Relaxed surfaces of AlSi2O5F (P-1)

Miller indices refer to the conventional cell with roughly a = 5.1 Å, b = 5.1 Å, c = 9.2 Å, alpha = 85.8°, beta = 100.5°, gamma = 119.7°. A slab's termination, or an adsorbate's site, needn't be the most stable one. Unless it was free, the lattice is the bulk crystal's, which may come from another functional.

A (001) slab (4 Al, 4 F, 20 O and 8 Si atoms), relaxed in r2SCAN+rVV10:
36
Lattice="5.0741 0 0 2.4477 4.4401 0 0 0 29.5727" pbc="T T F"
O 3.517 0.452 6.951
O 2.714 2.974 6.951
O 0.967 1.056 7.148
Si 2.452 1.502 7.548
Si 7.381 4.413 7.548
O 2.646 1.54 9.178
O 7.253 4.26 9.178
F 4.727 3.274 9.269
Al 3.262 0.107 10.24
Al 3.136 3.028 10.242
F 4.119 4.301 11.213
O 3.753 1.594 11.307
O 6.666 3.315 11.302
Si 3.949 1.629 12.937
Si 6.538 3.163 12.93
O 5.442 2.063 13.327
O 3.674 0.158 13.53
O 2.889 2.695 13.518
O 0.937 0.11 16.042
O 4.169 2.012 16.054
O 1.616 2.644 16.245
Si 5.595 1.545 16.643
Si 3.109 3.079 16.636
O 5.467 1.392 18.271
O 3.306 3.114 18.266
F 2.94 0.407 18.359
Al 1.348 0.16 19.332
Al 3.922 1.68 19.33
F 2.331 1.434 20.303
O 4.879 0.448 20.395
O 4.412 3.168 20.395
Si 4.751 0.295 22.024
Si 4.606 3.205 22.025
O 6.091 3.651 22.425
O 4.344 1.734 22.622
O 3.541 4.255 22.621

A (001) slab (6 Al, 6 F, 30 O and 12 Si atoms), relaxed in r2SCAN+rVV10 with the first 18 atoms held:
54
Lattice="5.0741 0 0 2.4477 4.4401 0 0 0 38.649" pbc="T T F"
O 0.941 0.11 16.036
O 4.169 2.01 16.049
O 1.615 2.647 16.24
Si 5.596 1.545 16.637
Si 3.11 3.078 16.63
O 5.468 1.392 18.266
O 3.307 3.113 18.261
F 2.94 0.406 18.353
Al 1.35 0.159 19.326
Al 3.922 1.678 19.323
F 2.332 1.431 20.296
O 4.878 0.445 20.383
O 4.413 3.164 20.388
Si 4.75 0.292 22.012
Si 4.61 3.199 22.019
O 6.104 3.63 22.409
O 4.331 1.727 22.613
O 3.551 4.267 22.6
O 3.517 0.452 6.951
O 2.714 2.974 6.951
O 0.967 1.056 7.148
Si 2.452 1.502 7.548
Si 7.381 4.413 7.548
O 2.646 1.54 9.178
O 7.253 4.26 9.178
F 4.727 3.274 9.269
Al 3.262 0.107 10.24
Al 3.136 3.028 10.242
F 4.119 4.301 11.213
O 3.753 1.594 11.307
O 6.666 3.315 11.302
Si 3.949 1.629 12.937
Si 6.538 3.163 12.93
O 5.442 2.063 13.327
O 3.674 0.158 13.53
O 2.889 2.695 13.518
O 1.598 1.679 25.119
O 4.831 3.582 25.131
O 7.352 4.214 25.322
Si 1.323 0.208 25.712
Si 6.256 3.114 25.719
O 1.519 0.243 27.342
O 6.128 2.962 27.347
F 3.601 1.976 27.436
Al 2.01 1.729 28.409
Al 4.583 3.249 28.407
F 2.993 3.003 29.38
O 2.626 0.297 29.471
O 5.541 2.017 29.471
Si 2.82 0.335 31.101
Si 5.413 1.864 31.101
O 4.305 0.781 31.501
O 1.755 1.384 31.698
O 5.005 3.303 31.698
